Relaxed structures from a DFT study of interstitial Li at the coherent twin boundary on (111) in GaSb (F-43m)

They can include metastable forms and reference structures, such as a clean host or a free molecule. Learned potentials proposed many of the starting structures, and made any amorphous part.

A guest at one site (Ga120LiSb120, charge +1), relaxed in r2SCAN:
241
Lattice="13.009 -7.5107 0 0 15.0215 0 0 0 35.4334" pbc="T T T"
Sb 6.505 -3.754 2.633
Sb 10.834 -3.751 2.634
Sb 0.001 0.001 2.558
Sb 4.345 0.006 2.634
Sb 8.674 0.001 2.634
Sb 10.843 3.748 2.634
Sb 2.177 3.759 2.634
Sb 6.506 3.756 2.632
Sb 0.001 7.511 2.632
Sb 4.337 7.512 2.634
Sb 8.666 7.517 2.634
Sb 2.168 11.258 2.634
Ga 8.67 -5.004 3.523
Ga 2.189 -1.262 3.508
Ga 6.509 -1.254 3.519
Ga 10.844 -1.247 3.519
Ga 0.001 2.526 3.509
Ga 4.342 2.507 3.523
Ga 8.67 2.504 3.519
Ga 10.824 6.25 3.508
Ga 2.168 6.264 3.519
Ga 6.503 6.257 3.519
Ga 0.001 10.011 3.522
Ga 4.342 10.015 3.519
Li 0 0 5.292
Sb 8.668 -5.004 6.175
Sb 2.232 -1.289 6.204
Sb 6.521 -1.247 6.174
Sb 10.829 -1.24 6.174
Sb 4.343 2.507 6.175
Sb 8.67 2.488 6.174
Sb 0.001 2.577 6.204
Sb 10.778 6.222 6.203
Sb 2.181 6.271 6.174
Sb 6.489 6.264 6.174
Sb 0.001 10.008 6.174
Sb 4.341 9.998 6.173
Ga 10.825 -6.248 7.088
Ga 4.416 -2.548 7.109
Ga 8.679 -2.505 7.084
Ga 6.502 1.249 7.084
Ga 2.187 1.262 7.088
Ga 10.842 1.258 7.084
Ga 4.332 5.006 7.084
Ga 8.596 4.963 7.109
Ga 0.001 5.098 7.11
Ga 2.17 8.768 7.084
Ga 6.51 8.76 7.083
Ga 0.001 12.498 7.088
Sb 6.503 1.25 9.75
Sb 10.84 1.252 9.75
Sb 4.335 5.006 9.75
Sb 2.168 8.763 9.75
Sb 6.505 8.761 9.75
Sb 10.839 -6.259 9.753
Sb 4.34 -2.507 9.767
Sb 8.673 -2.504 9.75
Sb 2.169 1.252 9.752
Sb -0.001 5.011 9.767
Sb 8.668 5.004 9.767
Sb 0 12.516 9.752
Ga 6.509 -1.25 10.645
Ga 10.834 -1.249 10.645
Ga -0.001 2.501 10.64
Ga 4.338 2.504 10.641
Ga 8.671 2.496 10.645
Ga 2.172 6.262 10.645
Ga 6.497 6.261 10.645
Ga 10.841 6.259 10.64
Ga -0.001 10.009 10.641
Ga 4.336 10.007 10.645
Ga 8.668 10.015 10.642
Ga 2.165 13.77 10.64
Sb 8.673 -5.008 13.289
Sb 2.169 -1.253 13.288
Sb 6.506 -1.252 13.292
Sb 10.84 -1.251 13.292
Sb 0 2.504 13.288
Sb 4.335 2.503 13.289
Sb 8.672 2.502 13.292
Sb 2.169 6.26 13.292
Sb 6.503 6.259 13.292
Sb 10.84 6.258 13.288
Sb 0 10.015 13.288
Sb 4.337 10.013 13.292
Ga 6.505 -3.756 14.173
Ga 10.839 -3.755 14.172
Ga -0.001 -0.001 14.17
Ga 4.336 0 14.172
Ga 8.672 0 14.177
Ga 2.168 3.755 14.172
Ga 6.503 3.754 14.173
Ga 10.84 3.754 14.172
Ga -0.001 7.511 14.173
Ga 4.336 7.51 14.177
Ga 8.671 7.51 14.172
Ga 2.168 11.265 14.172
Sb 6.504 -3.756 16.824
Sb 10.841 -3.756 16.824
Sb 0 0 16.822
Sb 4.335 0 16.823
Sb 8.672 0 16.827
Sb 2.167 3.755 16.824
Sb 6.504 3.755 16.824
Sb 10.84 3.756 16.823
Sb 0 7.511 16.824
Sb 4.336 7.511 16.827
Sb 8.673 7.51 16.823
Sb 2.168 11.266 16.823
Ga 10.84 -6.26 17.706
Ga 4.335 -2.504 17.706
Ga 8.672 -2.505 17.708
Ga 2.167 1.251 17.706
Ga 6.503 1.251 17.707
Ga 10.84 1.252 17.707
Ga -0.001 5.007 17.707
Ga 4.335 5.006 17.707
Ga 8.672 5.007 17.706
Ga 2.167 8.763 17.707
Ga 6.504 8.762 17.707
Ga -0.001 12.518 17.706
Sb 10.841 -6.259 20.359
Sb 4.336 -2.504 20.359
Sb 8.672 -2.504 20.36
Sb 2.167 1.252 20.359
Sb 6.503 1.252 20.36
Sb 10.84 1.252 20.36
Sb -0.001 5.007 20.359
Sb 4.336 5.007 20.36
Sb 8.672 5.007 20.359
Sb 2.167 8.763 20.359
Sb 6.504 8.763 20.36
Sb -0.001 12.518 20.359
Ga 8.672 -5.008 21.241
Ga 2.167 -1.252 21.24
Ga 6.503 -1.252 21.24
Ga 10.84 -1.252 21.24
Ga -0.001 2.503 21.24
Ga 4.335 2.503 21.241
Ga 8.671 2.503 21.24
Ga 2.167 6.259 21.24
Ga 6.503 6.259 21.24
Ga 10.84 6.259 21.24
Ga -0.001 10.014 21.241
Ga 4.335 10.014 21.24
Sb 8.672 -5.007 23.893
Sb 2.168 -1.252 23.892
Sb 6.504 -1.252 23.892
Sb 10.84 -1.251 23.893
Sb 0 2.504 23.893
Sb 4.336 2.504 23.893
Sb 8.672 2.504 23.892
Sb 2.168 6.259 23.892
Sb 6.504 6.259 23.892
Sb 10.84 6.259 23.892
Sb 0 10.015 23.893
Sb 4.336 10.015 23.892
Ga 6.503 -3.755 24.777
Ga 10.84 -3.755 24.778
Ga -0.001 0 24.777
Ga 4.335 0 24.778
Ga 8.672 0 24.778
Ga 2.167 3.755 24.778
Ga 6.504 3.755 24.777
Ga 10.84 3.755 24.777
Ga -0.001 7.51 24.777
Ga 4.335 7.511 24.778
Ga 8.672 7.51 24.778
Ga 2.167 11.266 24.777
Sb 6.504 -3.754 27.45
Sb 6.506 3.757 27.45
Sb 0.001 7.511 27.45
Sb 10.841 -3.754 27.45
Sb 0.001 0.001 27.45
Sb 4.337 0.001 27.45
Sb 8.673 0.001 27.451
Sb 2.169 3.757 27.45
Sb 10.841 3.756 27.45
Sb 4.337 7.512 27.45
Sb 8.673 7.512 27.45
Sb 2.169 11.267 27.45
Ga 8.673 -5.005 28.332
Ga 2.17 -1.25 28.333
Ga 6.506 -1.25 28.335
Ga 10.842 -1.25 28.335
Ga 0.001 2.506 28.333
Ga 4.339 2.506 28.332
Ga 8.674 2.505 28.335
Ga 2.17 6.261 28.335
Ga 6.505 6.261 28.335
Ga 10.842 6.26 28.333
Ga 0.001 10.015 28.332
Ga 4.338 10.016 28.335
Sb 8.67 -5.004 30.986
Sb 2.17 -1.251 30.987
Sb 6.506 -1.251 30.989
Sb 10.841 -1.25 30.989
Sb 0 2.506 30.987
Sb 4.34 2.506 30.985
Sb 8.673 2.504 30.988
Sb 2.169 6.261 30.988
Sb 6.504 6.26 30.988
Sb 10.84 6.259 30.987
Sb 0 10.012 30.985
Sb 4.337 10.015 30.988
Ga 10.839 -6.256 31.858
Ga 4.338 -2.503 31.866
Ga 8.674 -2.502 31.869
Ga 2.172 1.255 31.858
Ga 6.506 1.253 31.869
Ga 10.841 1.254 31.868
Ga 0.001 5.01 31.867
Ga 4.337 5.009 31.868
Ga 8.672 5.008 31.866
Ga 2.17 8.764 31.868
Ga 6.505 8.763 31.868
Ga 0.001 12.516 31.858
Sb 10.825 -6.248 34.517
Sb 4.34 -2.504 34.525
Sb 8.673 -2.502 34.527
Sb 2.186 1.262 34.517
Sb 6.507 1.253 34.527
Sb 10.841 1.252 34.526
Sb 0.001 5.012 34.525
Sb 4.337 5.009 34.526
Sb 8.67 5.007 34.524
Sb 2.169 8.763 34.526
Sb 6.504 8.764 34.526
Sb 0.001 12.5 34.517
Ga 0.001 0.002 35.312
Ga 6.508 -3.755 35.409
Ga 10.844 -3.747 35.409
Ga 4.343 -0.004 35.409
Ga 8.674 0.001 35.41
Ga 2.168 3.764 35.409
Ga 6.504 3.756 35.409
Ga 10.835 3.755 35.408
Ga 0.001 7.515 35.409
Ga 4.337 7.512 35.41
Ga 8.668 7.507 35.408
Ga 2.177 11.266 35.408

A guest at one site (Ga120LiSb120, charge +1), relaxed in r2SCAN:
241
Lattice="13.009 -7.5107 0 0 15.0215 0 0 0 35.4334" pbc="T T T"
Sb 6.506 -3.755 2.633
Sb 10.839 -3.753 2.63
Sb 0 0 2.632
Sb 4.339 0 2.632
Sb 8.674 0.001 2.633
Sb 2.169 3.758 2.631
Sb 6.509 3.758 2.63
Sb 10.842 3.756 2.633
Sb 0.001 7.512 2.633
Sb 4.338 7.512 2.633
Sb 8.673 7.511 2.633
Sb 2.169 11.263 2.63
Ga 8.674 -5.007 3.514
Ga 2.17 -1.254 3.503
Ga 6.507 -1.252 3.512
Ga 10.843 -1.25 3.513
Ga -0.001 2.506 3.503
Ga 4.341 2.506 3.502
Ga 8.674 2.504 3.513
Ga 2.17 6.262 3.511
Ga 6.505 6.261 3.513
Ga 10.841 6.259 3.512
Ga 0.001 10.016 3.514
Ga 4.339 10.016 3.514
Sb 8.672 -5.006 6.17
Sb 12.993 -4.997 6.161
Sb 6.507 -1.253 6.169
Sb 10.84 -1.25 6.17
Sb 4.353 2.514 6.161
Sb 8.674 2.504 6.17
Sb 2.168 6.262 6.168
Sb 6.505 6.26 6.17
Sb 10.839 6.258 6.168
Sb 0 10.014 6.17
Sb 4.337 10.014 6.17
Sb 2.169 13.751 6.161
Ga 2.169 1.253 6.958
Ga 4.344 -2.505 7.057
Ga 8.675 -2.503 7.057
Ga 6.51 1.248 7.057
Ga 10.841 1.253 7.057
Ga 0.002 5.015 7.056
Ga 4.336 5.015 7.056
Ga 8.672 5.007 7.056
Ga 13.003 5.006 7.057
Ga 2.169 8.765 7.056
Ga 6.506 8.763 7.057
Ga 10.836 8.759 7.057
Sb 4.343 -2.507 9.733
Sb 8.671 -2.503 9.732
Sb 6.51 1.247 9.733
Sb 2.166 1.251 9.658
Sb 10.84 1.252 9.732
Sb 0 5.016 9.732
Sb 4.334 5.015 9.733
Sb 8.672 5.007 9.731
Sb 13 5.004 9.733
Sb 2.167 8.762 9.731
Sb 6.503 8.762 9.732
Sb 10.833 8.758 9.733
Ga 8.668 -5.004 10.621
Ga 12.988 -4.996 10.613
Ga 6.506 -1.254 10.626
Ga 10.834 -1.251 10.621
Ga 4.352 2.513 10.612
Ga 8.674 2.507 10.621
Ga 2.166 6.262 10.625
Ga 6.507 6.259 10.621
Ga 10.835 6.257 10.625
Ga 0 10.01 10.621
Ga 4.333 10.009 10.622
Ga 2.166 13.748 10.613
Li 2.167 1.252 12.39
Sb 12.944 -4.97 13.307
Sb 6.508 -1.255 13.276
Sb 10.836 -1.235 13.274
Sb 4.399 2.54 13.306
Sb 8.688 2.499 13.274
Sb 12.996 2.492 13.274
Sb 2.167 6.265 13.276
Sb 6.507 6.275 13.274
Sb 10.834 6.256 13.276
Sb 4.348 10.002 13.275
Sb 8.655 10.01 13.274
Sb 2.167 13.696 13.307
Ga 6.498 -3.753 14.18
Ga 10.76 -3.71 14.205
Ga 4.351 -0.01 14.186
Ga 8.666 0.003 14.179
Ga 13.007 -0.006 14.179
Ga 2.166 3.775 14.185
Ga 6.582 3.8 14.204
Ga 10.844 3.758 14.179
Ga 4.335 7.504 14.179
Ga 8.675 7.514 14.179
Ga 12.99 7.501 14.185
Ga 2.167 11.175 14.205
Sb 10.837 -3.754 16.846
Sb 0 0.001 16.833
Sb 4.333 0.001 16.834
Sb 8.673 -0.001 16.828
Sb 13.007 0.001 16.828
Sb 2.167 3.753 16.833
Sb 6.505 3.756 16.845
Sb 10.838 3.754 16.828
Sb 4.336 7.512 16.828
Sb 8.669 7.51 16.828
Sb 2.167 11.263 16.846
Sb 6.504 11.265 16.829
Ga 4.34 -2.505 17.718
Ga 8.665 -2.501 17.722
Ga 6.506 1.247 17.717
Ga 2.166 1.251 17.721
Ga 10.839 1.251 17.717
Ga 0 5.012 17.717
Ga 4.332 5.012 17.717
Ga 8.677 5.01 17.721
Ga 13.001 5.006 17.717
Ga 2.167 8.755 17.722
Ga 6.502 8.762 17.717
Ga 10.835 8.757 17.717
Sb 10.84 -6.26 20.368
Sb 4.336 -2.503 20.368
Sb 8.671 -2.503 20.371
Sb 2.167 1.252 20.37
Sb 6.503 1.251 20.367
Sb 10.84 1.251 20.367
Sb 0 5.007 20.367
Sb 4.335 5.007 20.367
Sb 8.673 5.007 20.37
Sb 2.167 8.761 20.371
Sb 6.504 8.762 20.367
Sb -0.001 12.518 20.368
Ga 13.007 -5.007 21.252
Ga 6.502 -1.252 21.253
Ga 10.84 -1.252 21.251
Ga 4.336 2.503 21.251
Ga 8.672 2.503 21.251
Ga 13.007 2.503 21.251
Ga 2.167 6.257 21.253
Ga 6.503 6.259 21.251
Ga 10.84 6.259 21.253
Ga 4.335 10.014 21.251
Ga 8.671 10.014 21.251
Ga 2.167 13.769 21.252
Sb 8.673 -5.007 23.901
Sb 2.168 -1.251 23.901
Sb 6.504 -1.251 23.902
Sb 10.841 -1.252 23.901
Sb 0 2.504 23.901
Sb 4.336 2.504 23.9
Sb 8.673 2.503 23.9
Sb 2.168 6.259 23.902
Sb 6.504 6.259 23.9
Sb 10.841 6.259 23.902
Sb 0 10.015 23.901
Sb 4.337 10.015 23.901
Ga 6.504 -3.756 24.788
Ga 10.84 -3.755 24.788
Ga 0 0 24.789
Ga 4.335 0 24.788
Ga 8.673 0 24.788
Ga 2.168 3.755 24.788
Ga 6.504 3.755 24.787
Ga 10.84 3.755 24.788
Ga 0 7.511 24.788
Ga 4.336 7.511 24.788
Ga 8.672 7.511 24.788
Ga 2.168 11.266 24.788
Sb 6.506 -3.755 27.458
Sb 10.842 -3.754 27.458
Sb 0.002 0.001 27.458
Sb 4.338 0.001 27.458
Sb 8.674 0.001 27.457
Sb 2.17 3.756 27.457
Sb 6.506 3.756 27.457
Sb 10.842 3.756 27.457
Sb 0.001 7.512 27.457
Sb 4.338 7.512 27.457
Sb 8.674 7.512 27.457
Sb 2.17 11.267 27.458
Ga 8.675 -5.006 28.343
Ga 2.17 -1.251 28.344
Ga 6.507 -1.251 28.343
Ga 10.843 -1.25 28.343
Ga 0.002 2.505 28.343
Ga 4.339 2.505 28.343
Ga 8.675 2.505 28.343
Ga 2.17 6.26 28.342
Ga 6.507 6.26 28.343
Ga 10.843 6.26 28.343
Ga 0.002 10.016 28.343
Ga 4.339 10.016 28.343
Sb 8.674 -5.007 30.994
Sb 2.169 -1.251 30.994
Sb 6.506 -1.251 30.994
Sb 10.842 -1.251 30.994
Sb 0.001 2.504 30.994
Sb 4.338 2.504 30.994
Sb 8.674 2.504 30.994
Sb 2.169 6.26 30.993
Sb 6.506 6.26 30.993
Sb 10.842 6.26 30.993
Sb 0.001 10.015 30.994
Sb 4.338 10.015 30.994
Ga 10.843 -6.258 31.874
Ga 4.338 -2.503 31.874
Ga 8.674 -2.503 31.873
Ga 2.17 1.253 31.874
Ga 6.506 1.253 31.874
Ga 10.842 1.253 31.874
Ga 0.002 5.008 31.874
Ga 4.338 5.008 31.873
Ga 8.675 5.008 31.873
Ga 2.17 8.763 31.873
Ga 6.506 8.763 31.874
Ga 0.002 12.519 31.874
Sb 10.842 -6.258 34.529
Sb 4.338 -2.503 34.529
Sb 8.673 -2.502 34.528
Sb 2.17 1.252 34.529
Sb 6.506 1.253 34.529
Sb 10.842 1.253 34.529
Sb 0.001 5.008 34.529
Sb 4.338 5.008 34.528
Sb 8.675 5.008 34.528
Sb 2.17 8.762 34.528
Sb 6.506 8.763 34.529
Sb 0.001 12.518 34.529
Ga 6.507 -3.755 35.41
Ga 10.842 -3.754 35.407
Ga 0.002 0.001 35.408
Ga 4.339 0.001 35.408
Ga 8.675 0.001 35.41
Ga 2.17 3.757 35.408
Ga 6.507 3.757 35.407
Ga 10.843 3.756 35.41
Ga 0.002 7.512 35.409
Ga 4.338 7.512 35.409
Ga 8.675 7.512 35.41
Ga 2.17 11.266 35.407

A guest at one site (Ga120LiSb120, charge +1), relaxed in r2SCAN:
241
Lattice="13.009 -7.5107 0 0 15.0215 0 0 0 35.4334" pbc="T T T"
Sb 6.502 -3.753 2.623
Sb 10.843 -3.753 2.628
Sb 0 0 2.618
Sb 4.338 -0.003 2.628
Sb 8.673 0 2.627
Sb 2.167 3.758 2.628
Sb 6.508 3.757 2.623
Sb 10.838 3.756 2.628
Sb 0 7.508 2.623
Sb 4.337 7.511 2.627
Sb 8.672 7.508 2.628
Sb 2.172 11.267 2.628
Ga 8.673 -5.006 3.492
Ga 6.507 -1.252 3.51
Ga 2.164 -1.248 3.5
Ga 10.841 -1.249 3.51
Ga 0.001 2.499 3.5
Ga 4.338 2.505 3.492
Ga 8.672 2.503 3.51
Ga 2.169 6.262 3.51
Ga 6.503 6.259 3.51
Ga 10.847 6.263 3.5
Ga 0.001 10.014 3.492
Ga 4.339 10.014 3.51
Sb 8.634 -4.984 6.151
Sb 2.173 -1.254 6.168
Sb 10.842 -1.256 6.165
Sb 6.501 -1.25 6.165
Sb 0 2.509 6.168
Sb 4.376 2.526 6.15
Sb 8.676 2.506 6.165
Sb 2.168 6.255 6.165
Sb 6.509 6.261 6.165
Sb 10.837 6.257 6.168
Sb 0 9.97 6.151
Sb 4.333 10.017 6.165
Ga 10.778 -6.221 7.037
Ga 2.233 1.289 7.037
Ga 0.001 12.445 7.037
Ga 4.345 -2.507 7.074
Ga 8.671 -2.488 7.065
Ga 6.519 1.247 7.065
Ga 10.831 1.243 7.065
Ga 0.001 5.017 7.074
Ga 4.34 5.022 7.065
Ga 8.666 5.003 7.073
Ga 2.181 8.754 7.065
Ga 6.492 8.758 7.065
Li 0.001 0 8.15
Sb 10.817 -6.246 9.75
Sb 4.341 -2.507 9.74
Sb 8.672 -2.494 9.734
Sb 6.513 1.247 9.734
Sb 10.832 1.247 9.734
Sb 2.191 1.265 9.75
Sb 0 5.013 9.74
Sb 4.336 5.017 9.734
Sb 8.667 5.004 9.74
Sb 2.176 8.758 9.734
Sb 6.496 8.758 9.734
Sb 0 12.491 9.75
Ga 8.631 -4.984 10.643
Ga 2.179 -1.259 10.64
Ga 6.503 -1.252 10.638
Ga 10.84 -1.253 10.638
Ga -0.001 2.516 10.64
Ga 4.376 2.527 10.642
Ga 8.672 2.503 10.638
Ga 2.167 6.258 10.638
Ga 6.504 6.259 10.638
Ga 10.829 6.252 10.64
Ga -0.001 9.967 10.643
Ga 4.335 10.014 10.638
Sb 8.675 -5.008 13.287
Sb 2.166 -1.251 13.286
Sb 6.507 -1.252 13.284
Sb 10.84 -1.25 13.284
Sb 0 2.502 13.286
Sb 4.335 2.503 13.287
Sb 8.671 2.502 13.284
Sb 2.169 6.261 13.284
Sb 6.503 6.259 13.284
Sb 10.843 6.26 13.286
Sb 0 10.016 13.287
Sb 4.338 10.013 13.284
Ga 6.503 -3.755 14.169
Ga 10.841 -3.752 14.168
Ga 0 0 14.173
Ga 4.338 -0.003 14.168
Ga 8.672 0 14.171
Ga 2.167 3.759 14.168
Ga 6.505 3.756 14.169
Ga 10.837 3.754 14.168
Ga 0 7.51 14.169
Ga 4.336 7.511 14.171
Ga 8.67 7.508 14.168
Ga 2.171 11.265 14.168
Sb 6.505 -3.756 16.82
Sb 10.841 -3.756 16.819
Sb 0 0 16.823
Sb 4.336 0 16.819
Sb 8.673 0 16.821
Sb 2.168 3.755 16.819
Sb 6.504 3.755 16.82
Sb 10.841 3.756 16.819
Sb 0 7.512 16.82
Sb 4.336 7.511 16.821
Sb 8.673 7.511 16.819
Sb 2.168 11.267 16.819
Ga 10.84 -6.259 17.704
Ga 4.336 -2.504 17.703
Ga 8.672 -2.504 17.704
Ga 2.168 1.252 17.704
Ga 6.504 1.251 17.704
Ga 10.84 1.252 17.704
Ga -0.001 5.007 17.703
Ga 4.335 5.007 17.704
Ga 8.672 5.007 17.703
Ga 2.168 8.763 17.704
Ga 6.504 8.762 17.704
Ga -0.001 12.517 17.704
Sb 10.841 -6.259 20.356
Sb 4.336 -2.504 20.355
Sb 8.673 -2.504 20.355
Sb 2.168 1.252 20.356
Sb 6.504 1.252 20.355
Sb 10.841 1.252 20.355
Sb 0 5.007 20.355
Sb 4.336 5.007 20.355
Sb 8.672 5.007 20.355
Sb 2.168 8.763 20.355
Sb 6.505 8.762 20.355
Sb 0 12.518 20.356
Ga 8.672 -5.007 21.238
Ga 2.168 -1.252 21.238
Ga 6.504 -1.252 21.238
Ga 10.84 -1.252 21.238
Ga -0.001 2.504 21.238
Ga 4.336 2.503 21.238
Ga 8.672 2.503 21.238
Ga 2.167 6.259 21.238
Ga 6.504 6.258 21.238
Ga 10.84 6.258 21.238
Ga -0.001 10.014 21.238
Ga 4.336 10.014 21.238
Sb 8.673 -5.007 23.89
Sb 2.168 -1.252 23.889
Sb 6.504 -1.252 23.889
Sb 10.841 -1.252 23.889
Sb 0 2.504 23.889
Sb 4.336 2.504 23.89
Sb 8.672 2.504 23.889
Sb 2.168 6.259 23.889
Sb 6.504 6.259 23.889
Sb 10.841 6.259 23.889
Sb 0 10.014 23.89
Sb 4.336 10.014 23.889
Ga 6.504 -3.756 24.775
Ga 10.84 -3.756 24.775
Ga -0.001 0 24.775
Ga 4.336 0 24.776
Ga 8.672 0 24.775
Ga 2.167 3.755 24.776
Ga 6.504 3.755 24.775
Ga 10.84 3.755 24.776
Ga -0.001 7.51 24.775
Ga 4.336 7.51 24.775
Ga 8.672 7.51 24.776
Ga 2.168 11.266 24.776
Sb 6.505 -3.755 27.447
Sb 10.841 -3.755 27.447
Sb 0.001 0.001 27.446
Sb 4.337 0.001 27.447
Sb 8.673 0.001 27.447
Sb 2.169 3.756 27.447
Sb 6.505 3.756 27.447
Sb 10.841 3.756 27.447
Sb 0.001 7.511 27.447
Sb 4.337 7.511 27.447
Sb 8.673 7.511 27.447
Sb 2.169 11.266 27.447
Ga 8.674 -5.006 28.332
Ga 2.169 -1.251 28.331
Ga 6.506 -1.251 28.332
Ga 10.842 -1.251 28.332
Ga 0.001 2.504 28.331
Ga 4.338 2.505 28.332
Ga 8.674 2.504 28.332
Ga 2.17 6.26 28.332
Ga 6.506 6.26 28.332
Ga 10.842 6.26 28.331
Ga 0.001 10.015 28.332
Ga 4.338 10.015 28.332
Sb 8.672 -5.007 30.984
Sb 2.168 -1.251 30.984
Sb 6.505 -1.252 30.985
Sb 10.841 -1.251 30.985
Sb 0 2.504 30.984
Sb 4.337 2.504 30.984
Sb 8.672 2.503 30.985
Sb 2.168 6.26 30.985
Sb 6.504 6.259 30.985
Sb 10.841 6.259 30.984
Sb 0 10.014 30.984
Sb 4.337 10.014 30.985
Ga 10.841 -6.258 31.862
Ga 4.337 -2.503 31.862
Ga 8.674 -2.503 31.865
Ga 2.169 1.253 31.862
Ga 6.505 1.252 31.865
Ga 10.841 1.253 31.865
Ga 0.001 5.008 31.862
Ga 4.336 5.008 31.865
Ga 8.673 5.008 31.862
Ga 2.169 8.764 31.865
Ga 6.506 8.763 31.865
Ga 0.001 12.518 31.862
Sb 10.84 -6.258 34.52
Sb 4.337 -2.503 34.519
Sb 8.674 -2.503 34.522
Sb 2.17 1.253 34.52
Sb 6.504 1.251 34.523
Sb 10.841 1.253 34.523
Sb 0 5.008 34.519
Sb 4.336 5.008 34.522
Sb 8.673 5.008 34.519
Sb 2.169 8.764 34.523
Sb 6.505 8.762 34.523
Sb 0 12.517 34.52
Ga 6.505 -3.755 35.399
Ga 10.843 -3.755 35.401
Ga 0.001 0.001 35.392
Ga 4.336 -0.001 35.401
Ga 8.674 0.001 35.402
Ga 2.167 3.756 35.401
Ga 6.506 3.756 35.399
Ga 10.841 3.758 35.401
Ga 0.001 7.511 35.399
Ga 4.337 7.511 35.402
Ga 8.675 7.51 35.401
Ga 2.17 11.268 35.401
